Relaxed structures from a DFT study of a neutral Sn atom on Si's site in Cl-covered Si(001)-2×1

They can include metastable forms and reference structures, such as a clean host or a free molecule. Learned potentials proposed many of the starting structures, and made any amorphous part.

A slab (Cl16H32Si223Sn), relaxed in r2SCAN+rVV10 with the first 64 atoms held:
272
Lattice="15.3748 0 0 0 15.3748 0 0 0 32.5" pbc="T T F"
H 1.133 1.922 6
H 2.711 1.922 6
H 4.977 1.922 6
H 6.554 1.922 6
H 8.82 1.922 6
H 10.398 1.922 6
H 12.664 1.922 6
H 14.242 1.922 6
H 1.133 5.766 6
H 2.711 5.766 6
H 4.977 5.766 6
H 6.554 5.766 6
H 8.82 5.766 6
H 10.398 5.766 6
H 12.664 5.766 6
H 14.242 5.766 6
H 1.133 9.609 6
H 2.711 9.609 6
H 4.977 9.609 6
H 6.554 9.609 6
H 8.82 9.609 6
H 10.398 9.609 6
H 12.664 9.609 6
H 14.242 9.609 6
H 1.133 13.453 6
H 2.711 13.453 6
H 4.977 13.453 6
H 6.554 13.453 6
H 8.82 13.453 6
H 10.398 13.453 6
H 12.664 13.453 6
H 14.242 13.453 6
Si 0 1.922 6.968
Si 3.844 1.922 6.968
Si 7.687 1.922 6.968
Si 11.531 1.922 6.968
Si 0 5.766 6.968
Si 3.844 5.766 6.968
Si 7.687 5.766 6.968
Si 11.531 5.766 6.968
Si 0 9.609 6.968
Si 3.844 9.609 6.968
Si 7.687 9.609 6.968
Si 11.531 9.609 6.968
Si 0 13.453 6.968
Si 3.844 13.453 6.968
Si 7.687 13.453 6.968
Si 11.531 13.453 6.968
Si 0 0 8.327
Si 3.844 0 8.327
Si 7.687 0 8.327
Si 11.531 0 8.327
Si 0 3.844 8.327
Si 3.844 3.844 8.327
Si 7.687 3.844 8.327
Si 11.531 3.844 8.327
Si 0 7.687 8.327
Si 3.844 7.687 8.327
Si 7.687 7.687 8.327
Si 11.531 7.687 8.327
Si 0 11.531 8.327
Si 3.844 11.531 8.327
Si 7.687 11.531 8.327
Si 11.531 11.531 8.327
Si 1.922 0.002 9.68
Si 5.765 0 9.688
Si 9.609 0.001 9.681
Si 13.453 0 9.688
Si 1.922 3.844 9.681
Si 5.765 3.844 9.688
Si 9.609 3.844 9.682
Si 13.453 3.844 9.688
Si 1.922 7.687 9.681
Si 5.765 7.687 9.688
Si 9.609 7.687 9.682
Si 13.453 7.687 9.688
Si 1.922 11.529 9.68
Si 5.765 11.531 9.688
Si 9.609 11.531 9.681
Si 13.453 11.531 9.688
Si 1.922 1.923 11.037
Si 5.765 1.922 11.049
Si 9.609 1.922 11.038
Si 13.453 1.922 11.049
Si 1.922 5.766 11.036
Si 5.765 5.766 11.049
Si 9.609 5.766 11.038
Si 13.453 5.766 11.049
Si 1.922 9.608 11.037
Si 5.765 9.609 11.049
Si 9.609 9.609 11.038
Si 13.453 9.609 11.049
Si 1.922 13.453 11.03
Si 5.765 13.453 11.048
Si 9.609 13.453 11.036
Si 13.454 13.453 11.048
Si 0.007 1.923 12.403
Si 3.836 1.923 12.403
Si 7.694 1.922 12.402
Si 11.525 1.922 12.402
Si 0.008 5.765 12.402
Si 3.836 5.766 12.402
Si 7.694 5.765 12.402
Si 11.525 5.766 12.402
Si 0.007 9.608 12.403
Si 3.836 9.608 12.403
Si 7.694 9.609 12.402
Si 11.525 9.609 12.402
Si 0.011 13.453 12.396
Si 3.832 13.453 12.396
Si 7.694 13.453 12.4
Si 11.524 13.453 12.4
Si 7.697 -0.001 13.76
Si 11.521 -0.001 13.76
Si 0.011 3.845 13.763
Si 3.833 3.846 13.763
Si 7.697 3.844 13.762
Si 11.522 3.844 13.762
Si 0.011 7.685 13.763
Si 3.833 7.686 13.763
Si 7.697 7.687 13.762
Si 11.522 7.688 13.762
Si 0.015 11.533 13.757
Si 3.828 11.534 13.757
Si 7.697 11.532 13.76
Si 11.521 11.533 13.76
Si 0.015 15.372 13.757
Si 3.828 15.373 13.757
Si 1.922 0.001 15.146
Si 9.609 -0.001 15.14
Si 1.922 3.845 15.146
Si 5.765 3.845 15.1
Si 9.609 3.843 15.142
Si 13.454 3.845 15.1
Si 1.922 7.686 15.146
Si 5.765 7.686 15.1
Si 9.609 7.688 15.142
Si 13.454 7.686 15.1
Si 1.922 11.53 15.146
Si 5.76 11.537 15.09
Si 9.609 11.532 15.14
Si 13.459 11.537 15.09
Si 5.76 15.369 15.09
Si 13.459 15.369 15.09
Si 5.755 1.913 16.437
Si 13.463 1.913 16.437
Si 5.755 9.618 16.437
Si 13.463 9.618 16.437
Si 5.763 13.453 16.449
Si 13.456 13.453 16.449
Si 1.922 1.924 16.516
Si 9.609 1.921 16.509
Si 1.922 5.766 16.517
Si 5.768 5.766 16.456
Si 9.609 5.766 16.51
Si 13.451 5.766 16.456
Si 1.922 9.607 16.516
Si 9.609 9.61 16.509
Si 1.922 13.453 16.514
Si 9.609 13.453 16.51
Si 3.878 1.923 17.843
Si 7.641 1.91 17.821
Si 11.577 1.91 17.821
Si 15.341 1.923 17.843
Si 3.878 5.765 17.846
Si 7.661 5.766 17.845
Si 11.558 5.765 17.845
Si 15.341 5.766 17.846
Si 3.878 9.608 17.843
Si 7.641 9.622 17.821
Si 11.577 9.621 17.821
Si 15.341 9.608 17.843
Si 3.876 13.453 17.843
Si 7.654 13.453 17.837
Si 11.565 13.453 17.837
Si 15.343 13.453 17.843
Si 3.89 0.001 19.203
Si 7.64 -0.001 19.198
Si 11.578 -0.001 19.198
Si 15.328 0.001 19.203
Si 3.896 3.844 19.208
Si 7.624 3.824 19.181
Si 11.594 3.823 19.181
Si 15.322 3.845 19.208
Si 3.896 7.687 19.208
Si 7.624 7.708 19.181
Si 11.595 7.708 19.181
Si 15.322 7.687 19.208
Si 3.89 11.53 19.203
Si 7.64 11.532 19.198
Si 11.578 11.532 19.198
Si 15.328 11.53 19.203
Si 9.609 3.707 20.387
Si 9.609 7.824 20.387
Si 1.922 0 20.467
Si 1.922 3.84 20.463
Si 1.922 7.691 20.463
Si 1.922 11.531 20.467
Si 9.609 11.55 20.462
Si 9.609 15.356 20.462
Si 5.768 0.001 20.652
Si 13.451 0.001 20.652
Si 5.773 3.845 20.667
Si 13.446 3.845 20.667
Si 5.773 7.686 20.667
Si 13.446 7.686 20.667
Si 5.768 11.53 20.652
Si 13.451 11.53 20.652
Si 1.922 1.922 21.795
Si 9.609 1.876 21.804
Si 1.922 5.766 21.781
Sn 9.609 5.765 21.839
Si 1.922 9.609 21.795
Si 9.609 9.654 21.804
Si 1.922 13.453 21.794
Si 9.609 13.453 21.788
Si 5.765 13.453 22.042
Si 13.453 13.453 22.042
Si 5.771 1.919 22.053
Si 13.448 1.92 22.053
Si 5.747 5.766 22.076
Si 13.471 5.766 22.076
Si 5.771 9.612 22.053
Si 13.448 9.612 22.053
Si 0.096 1.921 23.285
Si 3.747 1.921 23.285
Si 7.789 1.926 23.298
Si 11.43 1.926 23.298
Si 0.121 5.766 23.279
Si 3.723 5.766 23.278
Si 0.097 9.61 23.285
Si 3.747 9.61 23.285
Si 7.789 9.605 23.298
Si 11.43 9.605 23.298
Si 0.096 13.453 23.284
Si 3.748 13.453 23.284
Si 7.786 13.453 23.277
Si 11.433 13.453 23.276
Si 7.647 5.766 23.481
Si 11.572 5.766 23.48
Si 0.714 -0.001 24.499
Si 3.13 -0.001 24.499
Si 0.715 3.842 24.5
Si 3.129 3.842 24.499
Si 0.715 7.69 24.5
Si 3.129 7.689 24.5
Si 0.714 11.532 24.499
Si 3.13 11.532 24.499
Si 8.401 11.537 24.501
Si 10.818 11.537 24.501
Si 8.401 15.369 24.501
Si 10.818 15.369 24.501
Si 8.392 3.827 24.573
Si 10.827 3.827 24.573
Si 8.392 7.704 24.573
Si 10.827 7.704 24.573
Cl 0.007 0.001 26.432
Cl 3.837 0.001 26.432
Cl 3.853 3.852 26.427
Cl 15.366 3.851 26.427
Cl 3.854 7.68 26.427
Cl 15.365 7.68 26.427
Cl 0.008 11.53 26.433
Cl 3.836 11.53 26.432
Cl 7.692 11.564 26.433
Cl 11.527 11.564 26.433
Cl 7.692 15.342 26.433
Cl 11.527 15.342 26.433
Cl 7.738 3.703 26.524
Cl 11.481 3.703 26.523
Cl 7.738 7.828 26.523
Cl 11.481 7.828 26.523

A slab (Cl16H32Si223Sn), relaxed in r2SCAN+rVV10 with the first 64 atoms held:
272
Lattice="15.3748 0 0 0 15.3748 0 0 0 32.5" pbc="T T F"
H 1.133 1.922 6
H 2.711 1.922 6
H 4.977 1.922 6
H 6.554 1.922 6
H 8.82 1.922 6
H 10.398 1.922 6
H 12.664 1.922 6
H 14.242 1.922 6
H 1.133 5.766 6
H 2.711 5.766 6
H 4.977 5.766 6
H 6.554 5.766 6
H 8.82 5.766 6
H 10.398 5.766 6
H 12.664 5.766 6
H 14.242 5.766 6
H 1.133 9.609 6
H 2.711 9.609 6
H 4.977 9.609 6
H 6.554 9.609 6
H 8.82 9.609 6
H 10.398 9.609 6
H 12.664 9.609 6
H 14.242 9.609 6
H 1.133 13.453 6
H 2.711 13.453 6
H 4.977 13.453 6
H 6.554 13.453 6
H 8.82 13.453 6
H 10.398 13.453 6
H 12.664 13.453 6
H 14.242 13.453 6
Si 0 1.922 6.968
Si 3.844 1.922 6.968
Si 7.687 1.922 6.968
Si 11.531 1.922 6.968
Si 0 5.766 6.968
Si 3.844 5.766 6.968
Si 7.687 5.766 6.968
Si 11.531 5.766 6.968
Si 0 9.609 6.968
Si 3.844 9.609 6.968
Si 7.687 9.609 6.968
Si 11.531 9.609 6.968
Si 0 13.453 6.968
Si 3.844 13.453 6.968
Si 7.687 13.453 6.968
Si 11.531 13.453 6.968
Si 0 0 8.327
Si 3.844 0 8.327
Si 7.687 0 8.327
Si 11.531 0 8.327
Si 0 3.844 8.327
Si 3.844 3.844 8.327
Si 7.687 3.844 8.327
Si 11.531 3.844 8.327
Si 0 7.687 8.327
Si 3.844 7.687 8.327
Si 7.687 7.687 8.327
Si 11.531 7.687 8.327
Si 0 11.531 8.327
Si 3.844 11.531 8.327
Si 7.687 11.531 8.327
Si 11.531 11.531 8.327
Si 1.922 0 9.681
Si 5.766 0 9.687
Si 9.609 0 9.681
Si 13.453 0 9.682
Si 1.922 3.843 9.682
Si 5.766 3.843 9.688
Si 9.609 3.843 9.682
Si 13.453 3.843 9.687
Si 1.922 7.688 9.682
Si 5.766 7.687 9.688
Si 9.609 7.687 9.682
Si 13.453 7.687 9.686
Si 1.922 11.532 9.682
Si 5.765 11.531 9.688
Si 9.609 11.531 9.682
Si 13.453 11.532 9.687
Si 1.922 1.921 11.038
Si 5.765 1.921 11.048
Si 9.609 1.921 11.038
Si 13.453 1.918 11.043
Si 1.922 5.765 11.038
Si 5.765 5.766 11.049
Si 9.609 5.765 11.038
Si 13.453 5.765 11.047
Si 1.922 9.61 11.038
Si 5.766 9.609 11.049
Si 9.609 9.61 11.039
Si 13.453 9.609 11.047
Si 1.922 13.454 11.039
Si 5.766 13.454 11.048
Si 9.609 13.454 11.038
Si 13.453 13.457 11.043
Si 0.003 1.916 12.398
Si 3.838 1.921 12.403
Si 7.693 1.92 12.403
Si 11.527 1.917 12.398
Si 0.005 5.764 12.401
Si 3.838 5.765 12.403
Si 7.693 5.765 12.403
Si 11.526 5.765 12.401
Si 0.005 9.61 12.401
Si 3.838 9.61 12.403
Si 7.693 9.61 12.403
Si 11.526 9.61 12.401
Si 0.003 13.458 12.398
Si 3.838 13.455 12.403
Si 7.693 13.454 12.403
Si 11.528 13.458 12.398
Si 0.01 0 13.765
Si 3.835 0.001 13.766
Si 7.696 0 13.766
Si 11.521 0 13.765
Si 0.003 3.837 13.753
Si 3.834 3.843 13.762
Si 7.697 3.842 13.762
Si 11.528 3.838 13.753
Si 0.008 7.687 13.76
Si 3.833 7.688 13.762
Si 7.698 7.687 13.762
Si 11.523 7.688 13.76
Si 0.003 11.537 13.754
Si 3.834 11.533 13.762
Si 7.697 11.532 13.762
Si 11.527 11.538 13.754
Si 1.923 0 15.146
Si 5.765 0 15.108
Si 9.608 0 15.147
Si 13.453 0 15.104
Si 1.913 3.832 15.128
Si 5.765 3.843 15.104
Si 9.618 3.832 15.128
Si 13.453 3.841 15.101
Si 1.92 7.687 15.14
Si 5.765 7.688 15.101
Si 9.611 7.688 15.14
Si 13.453 7.687 15.103
Si 1.913 11.542 15.129
Si 5.765 11.532 15.104
Si 9.618 11.542 15.129
Si 13.453 11.533 15.101
Si 1.923 1.923 16.514
Si 5.765 1.923 16.46
Si 9.608 1.923 16.514
Si 13.453 1.922 16.456
Si 1.907 5.75 16.49
Si 5.766 5.767 16.453
Si 9.624 5.75 16.49
Si 13.453 5.764 16.453
Si 1.907 9.625 16.49
Si 5.766 9.608 16.454
Si 9.624 9.625 16.49
Si 13.453 9.61 16.453
Si 1.923 13.452 16.514
Si 5.765 13.452 16.46
Si 9.608 13.452 16.514
Si 13.453 13.453 16.456
Si 11.56 1.923 17.844
Si 15.346 1.923 17.844
Si 3.852 5.744 17.815
Si 7.679 5.744 17.815
Si 11.563 5.765 17.843
Si 15.343 5.765 17.842
Si 3.852 9.631 17.815
Si 7.679 9.631 17.815
Si 11.562 9.61 17.843
Si 15.343 9.61 17.843
Si 11.56 13.452 17.844
Si 15.345 13.452 17.844
Si 3.875 1.923 17.851
Si 7.656 1.923 17.851
Si 3.875 13.451 17.851
Si 7.656 13.452 17.851
Si 3.762 7.687 19.109
Si 7.77 7.688 19.109
Si 3.889 0 19.212
Si 7.641 0 19.212
Si 11.572 0 19.202
Si 15.334 0 19.201
Si 3.888 3.846 19.214
Si 7.643 3.846 19.214
Si 11.576 3.845 19.205
Si 15.33 3.845 19.205
Si 11.592 7.687 19.207
Si 15.314 7.687 19.207
Si 3.888 11.529 19.214
Si 7.643 11.529 19.214
Si 11.575 11.53 19.205
Si 15.33 11.53 19.205
Si 1.921 0 20.476
Si 9.61 0 20.476
Si 1.92 3.843 20.475
Si 9.611 3.843 20.476
Si 1.888 7.687 20.479
Si 9.643 7.687 20.48
Si 1.92 11.532 20.476
Si 9.611 11.532 20.476
Si 13.453 0 20.642
Si 5.765 0 20.667
Si 5.765 3.812 20.672
Si 13.453 3.845 20.653
Sn 5.765 7.688 20.685
Si 13.453 7.687 20.656
Si 13.453 11.53 20.653
Si 5.765 11.563 20.672
Si 1.92 1.923 21.805
Si 9.611 1.922 21.805
Si 1.929 5.761 21.809
Si 9.603 5.761 21.809
Si 1.928 9.614 21.809
Si 9.603 9.614 21.809
Si 1.92 13.452 21.805
Si 9.612 13.452 21.805
Si 13.453 1.917 22.037
Si 13.453 5.766 22.049
Si 13.453 9.609 22.049
Si 13.453 13.457 22.037
Si 5.766 1.906 22.064
Si 5.766 13.469 22.064
Si 5.766 5.622 22.183
Si 5.766 9.753 22.183
Si 0.087 1.917 23.286
Si 3.739 1.923 23.303
Si 7.792 1.923 23.303
Si 11.445 1.917 23.286
Si 3.723 5.735 23.344
Si 7.808 5.735 23.344
Si 0.096 5.762 23.293
Si 11.436 5.762 23.294
Si 0.096 9.613 23.293
Si 3.723 9.64 23.344
Si 7.808 9.641 23.344
Si 11.436 9.613 23.294
Si 0.087 13.457 23.286
Si 3.739 13.451 23.303
Si 7.792 13.451 23.303
Si 11.445 13.457 23.286
Si 0.705 0 24.504
Si 3.121 0 24.509
Si 8.411 0 24.509
Si 10.828 0 24.504
Si 0.682 3.832 24.515
Si 3.089 3.821 24.547
Si 8.442 3.821 24.547
Si 10.849 3.832 24.515
Si 0.71 7.687 24.508
Si 3.129 7.687 24.526
Si 8.404 7.688 24.526
Si 10.822 7.687 24.508
Si 0.682 11.543 24.516
Si 10.851 11.543 24.516
Si 3.088 11.554 24.547
Si 8.443 11.554 24.547
Cl 7.706 0 26.443
Cl 11.536 0 26.437
Cl 15.37 0 26.436
Cl 11.58 3.834 26.439
Cl 15.328 3.834 26.439
Cl 11.535 7.688 26.44
Cl 15.372 7.688 26.439
Cl 11.582 11.538 26.439
Cl 15.325 11.539 26.439
Cl 3.827 15.373 26.443
Cl 3.796 3.811 26.481
Cl 7.735 3.808 26.48
Cl 3.823 7.687 26.464
Cl 7.711 7.688 26.464
Cl 3.794 11.568 26.48
Cl 7.736 11.565 26.48

A slab (Cl16H32Si223Sn), relaxed in r2SCAN+rVV10 with the first 64 atoms held:
272
Lattice="15.3748 0 0 0 15.3748 0 0 0 32.5" pbc="T T F"
H 1.133 1.922 6
H 2.711 1.922 6
H 4.977 1.922 6
H 6.554 1.922 6
H 8.82 1.922 6
H 10.398 1.922 6
H 12.664 1.922 6
H 14.242 1.922 6
H 1.133 5.766 6
H 2.711 5.766 6
H 4.977 5.766 6
H 6.554 5.766 6
H 8.82 5.766 6
H 10.398 5.766 6
H 12.664 5.766 6
H 14.242 5.766 6
H 1.133 9.609 6
H 2.711 9.609 6
H 4.977 9.609 6
H 6.554 9.609 6
H 8.82 9.609 6
H 10.398 9.609 6
H 12.664 9.609 6
H 14.242 9.609 6
H 1.133 13.453 6
H 2.711 13.453 6
H 4.977 13.453 6
H 6.554 13.453 6
H 8.82 13.453 6
H 10.398 13.453 6
H 12.664 13.453 6
H 14.242 13.453 6
Si 0 1.922 6.968
Si 3.844 1.922 6.968
Si 7.687 1.922 6.968
Si 11.531 1.922 6.968
Si 0 5.766 6.968
Si 3.844 5.766 6.968
Si 7.687 5.766 6.968
Si 11.531 5.766 6.968
Si 0 9.609 6.968
Si 3.844 9.609 6.968
Si 7.687 9.609 6.968
Si 11.531 9.609 6.968
Si 0 13.453 6.968
Si 3.844 13.453 6.968
Si 7.687 13.453 6.968
Si 11.531 13.453 6.968
Si 0 0 8.327
Si 3.844 0 8.327
Si 7.687 0 8.327
Si 11.531 0 8.327
Si 0 3.844 8.327
Si 3.844 3.844 8.327
Si 7.687 3.844 8.327
Si 11.531 3.844 8.327
Si 0 7.687 8.327
Si 3.844 7.687 8.327
Si 7.687 7.687 8.327
Si 11.531 7.687 8.327
Si 0 11.531 8.327
Si 3.844 11.531 8.327
Si 7.687 11.531 8.327
Si 11.531 11.531 8.327
Si 1.922 0 9.676
Si 5.766 0 9.688
Si 9.609 0 9.681
Si 13.453 0 9.688
Si 1.922 3.843 9.681
Si 5.766 3.843 9.688
Si 9.609 3.844 9.682
Si 13.453 3.843 9.688
Si 1.922 7.687 9.68
Si 5.766 7.688 9.688
Si 9.609 7.687 9.682
Si 13.453 7.687 9.688
Si 1.922 11.532 9.681
Si 5.765 11.532 9.688
Si 9.609 11.531 9.682
Si 13.453 11.531 9.688
Si 1.922 1.918 11.032
Si 5.766 1.921 11.049
Si 9.609 1.921 11.038
Si 13.452 1.921 11.049
Si 1.922 5.766 11.036
Si 5.765 5.765 11.049
Si 9.609 5.766 11.039
Si 13.453 5.765 11.049
Si 1.922 9.609 11.036
Si 5.765 9.61 11.049
Si 9.609 9.609 11.039
Si 13.453 9.609 11.049
Si 1.922 13.457 11.032
Si 5.766 13.453 11.05
Si 9.609 13.454 11.038
Si 13.452 13.453 11.049
Si 0.01 1.917 12.397
Si 3.834 1.917 12.397
Si 7.695 1.921 12.404
Si 11.523 1.921 12.403
Si 0.008 5.765 12.401
Si 3.836 5.765 12.401
Si 7.694 5.765 12.403
Si 11.525 5.765 12.403
Si 0.008 9.609 12.401
Si 3.836 9.61 12.402
Si 7.694 9.61 12.403
Si 11.525 9.61 12.403
Si 0.01 13.457 12.397
Si 3.834 13.458 12.398
Si 7.695 13.454 12.404
Si 11.523 13.454 12.403
Si 0.01 -0.001 13.764
Si 3.833 0.001 13.763
Si 7.698 0 13.765
Si 11.52 0 13.765
Si 0.017 3.837 13.753
Si 3.826 3.838 13.753
Si 7.698 3.843 13.763
Si 11.52 3.843 13.763
Si 0.012 7.687 13.761
Si 3.832 7.688 13.761
Si 7.696 7.687 13.762
Si 11.522 7.688 13.762
Si 0.017 11.537 13.754
Si 3.826 11.538 13.754
Si 7.698 11.532 13.763
Si 11.52 11.532 13.763
Si 1.922 0 15.145
Si 5.765 0 15.103
Si 9.609 0 15.147
Si 13.453 0 15.103
Si 1.922 3.842 15.143
Si 5.756 3.832 15.086
Si 9.609 3.846 15.147
Si 13.463 3.832 15.086
Si 1.922 7.687 15.145
Si 5.763 7.688 15.099
Si 9.609 7.688 15.142
Si 13.455 7.687 15.099
Si 1.922 11.533 15.144
Si 5.756 11.543 15.087
Si 9.609 11.529 15.147
Si 13.462 11.543 15.087
Si 5.751 5.75 16.431
Si 13.468 5.749 16.431
Si 5.751 9.626 16.431
Si 13.468 9.625 16.431
Si 1.922 1.921 16.515
Si 5.765 1.922 16.454
Si 9.609 1.923 16.516
Si 13.454 1.921 16.454
Si 1.922 5.764 16.513
Si 9.609 5.77 16.515
Si 1.922 9.611 16.513
Si 9.609 9.605 16.516
Si 1.922 13.454 16.515
Si 5.764 13.453 16.454
Si 9.609 13.452 16.516
Si 13.454 13.453 16.454
Si 3.875 1.921 17.845
Si 7.655 1.924 17.846
Si 11.563 1.923 17.846
Si 15.343 1.921 17.845
Si 7.633 5.747 17.818
Si 11.586 5.747 17.818
Si 3.875 5.763 17.843
Si 15.343 5.764 17.843
Si 3.875 9.611 17.843
Si 7.633 9.628 17.818
Si 11.585 9.628 17.818
Si 15.343 9.611 17.843
Si 3.875 13.454 17.845
Si 7.655 13.452 17.846
Si 11.563 13.451 17.846
Si 15.343 13.454 17.845
Si 7.496 7.688 19.117
Si 11.723 7.687 19.117
Si 3.891 0 19.208
Si 7.642 0 19.206
Si 11.576 0 19.206
Si 15.327 0 19.208
Si 3.89 3.843 19.205
Si 7.64 3.845 19.21
Si 11.578 3.845 19.21
Si 15.329 3.843 19.205
Si 3.875 7.687 19.206
Si 15.344 7.687 19.206
Si 3.89 11.532 19.205
Si 7.64 11.53 19.21
Si 11.578 11.53 19.21
Si 15.329 11.532 19.205
Si 1.922 0 20.47
Si 9.609 0 20.472
Si 1.922 3.843 20.469
Si 9.609 3.805 20.477
Si 1.922 7.687 20.468
Sn 9.609 7.687 20.482
Si 1.922 11.532 20.469
Si 9.609 11.57 20.477
Si 5.769 0 20.66
Si 13.45 0 20.66
Si 5.765 3.841 20.659
Si 13.454 3.841 20.659
Si 5.729 7.688 20.667
Si 13.489 7.687 20.667
Si 5.765 11.534 20.659
Si 13.454 11.534 20.659
Si 1.922 1.922 21.798
Si 9.609 1.901 21.806
Si 1.922 5.765 21.794
Si 1.922 9.61 21.794
Si 1.922 13.453 21.798
Si 9.609 13.473 21.806
Si 9.61 5.618 21.917
Si 9.609 9.757 21.917
Si 5.77 1.922 22.055
Si 13.449 1.921 22.055
Si 5.77 5.758 22.058
Si 13.45 5.758 22.058
Si 5.769 9.617 22.058
Si 13.449 9.617 22.058
Si 5.77 13.453 22.055
Si 13.449 13.453 22.055
Si 0.097 1.921 23.289
Si 3.747 1.921 23.288
Si 7.788 1.925 23.301
Si 11.43 1.925 23.301
Si 0.1 5.764 23.287
Si 3.744 5.764 23.287
Si 0.1 9.611 23.287
Si 3.744 9.611 23.287
Si 11.43 13.45 23.301
Si 0.097 13.453 23.289
Si 3.747 13.453 23.289
Si 7.788 13.45 23.301
Si 7.761 5.735 23.354
Si 11.457 5.734 23.354
Si 7.761 9.641 23.354
Si 11.457 9.641 23.354
Si 0.714 0 24.503
Si 3.13 0 24.503
Si 8.401 0 24.51
Si 10.819 0 24.511
Si 0.715 3.843 24.503
Si 3.13 3.843 24.503
Si 0.714 7.687 24.5
Si 3.13 7.688 24.5
Si 8.401 7.688 24.515
Si 10.819 7.688 24.515
Si 0.715 11.532 24.503
Si 3.129 11.532 24.503
Si 8.395 3.824 24.567
Si 10.823 3.823 24.567
Si 8.395 11.552 24.568
Si 10.824 11.552 24.568
Cl 0.006 -0.001 26.436
Cl 3.838 -0.001 26.436
Cl 7.694 0 26.444
Cl 11.526 0 26.444
Cl 0.003 3.845 26.435
Cl 3.843 3.847 26.434
Cl 0.001 7.688 26.432
Cl 3.843 7.687 26.431
Cl 0.002 11.529 26.435
Cl 3.841 11.531 26.435
Cl 7.702 3.755 26.505
Cl 11.516 3.754 26.505
Cl 7.72 7.687 26.46
Cl 11.501 7.687 26.46
Cl 7.703 11.619 26.505
Cl 11.517 11.619 26.505
